Relaxed structures from a DFT study of the aqueous cleavage of the Si-O bond of Si(OH)3-OSiF3 (a cluster model of SiO2) by F⁻; 3 further explicit waters

They can include metastable forms and fragments. Learned potentials proposed many of the starting structures.

The reactants' complex (4 F, 9 H, 7 O and 2 Si atoms, charge -1, singlet), relaxed in B3LYP-D4 in a continuum of water:
22
pbc="F F F"
O -0.438 -0.216 1.423
Si -0.371 0.923 0.264
O -1.277 0.567 -1.037
O 1.145 1.361 -0.118
O -1.064 2.268 0.934
Si -1.834 2.962 2.12
F -2.129 4.483 1.787
F -1.018 2.942 3.479
F -3.234 2.28 2.426
F 1.365 -2.449 -1.411
O -1.06 -1.876 -2.037
O 1.139 -2.326 1.146
O 2.426 -0.155 -1.872
H 0.166 -1.013 1.352
H -1.226 -0.36 -1.415
H 1.638 0.818 -0.801
H -1.64 -2.507 -1.584
H -0.126 -2.154 -1.799
H 1.273 -2.402 0.154
H 2.021 -2.17 1.515
H 2.028 -1.067 -1.74
H 2.216 0.089 -2.786

The products' complex (4 F, 9 H, 7 O and 2 Si atoms, charge -1, singlet), relaxed in B3LYP-D4 in a continuum of water:
22
pbc="F F F"
O 1.934 2.257 1.092
Si 0.323 2.106 0.975
O -0.279 0.75 1.627
O -0.178 2.347 -0.55
O -0.956 -1.204 0.021
Si -1.488 -2.607 0.431
F -0.743 -3.84 -0.278
F -3.039 -2.86 0.103
F -1.37 -2.937 1.998
F -0.219 3.316 1.9
O 3.257 0.258 -0.077
O 1.231 -0.823 -1.526
O -2.127 0.739 -1.416
H 2.482 1.531 0.678
H -0.539 -0.017 1.034
H -0.954 1.818 -0.888
H 2.538 -0.186 -0.6
H 3.549 -0.405 0.567
H 0.426 -0.978 -0.966
H 0.957 -0.153 -2.17
H -1.804 -0.053 -0.91
H -3 0.94 -1.045

An intermediate (4 F, 9 H, 7 O and 2 Si atoms, charge -1, singlet), relaxed in B3LYP-D4 in a continuum of water:
22
pbc="F F F"
O -1.277 -2.542 -0.403
Si -1.39 -0.875 -0.539
O -1.189 -0.106 -2.02
O -1.643 0.056 0.84
O 0.351 -0.741 -0.281
Si 1.507 -1.598 0.323
F 1.974 -2.828 -0.579
F 1.207 -2.23 1.757
F 2.831 -0.728 0.522
F -3.104 -0.98 -0.803
O 0.487 2.154 -2.077
O 0.385 1.17 2.249
O 1.964 2.29 0.315
H -2.124 -3.001 -0.492
H -2.022 0.053 -2.487
H -2.573 0.238 1.039
H -0.076 1.351 -2.037
H 0.986 2.163 -1.23
H -0.394 0.79 1.769
H 0.013 1.802 2.881
H 1.399 1.911 1.035
H 2.689 1.653 0.22

A reactant or product on its own (3 F, 3 H, 4 O and 2 Si atoms, singlet), relaxed in B3LYP-D4 in a continuum of water:
12
pbc="F F F"
O -0.281 1.28 1.276
Si -0.908 -0.029 0.536
O -2.305 0.234 -0.246
O -1.263 -1.268 1.523
O 0.275 -0.456 -0.522
Si 1.671 -0.263 -1.237
F 1.926 1.24 -1.67
F 1.758 -1.148 -2.545
F 2.882 -0.685 -0.307
H -0.795 1.749 1.951
H -2.367 0.95 -0.896
H -0.592 -1.604 2.136
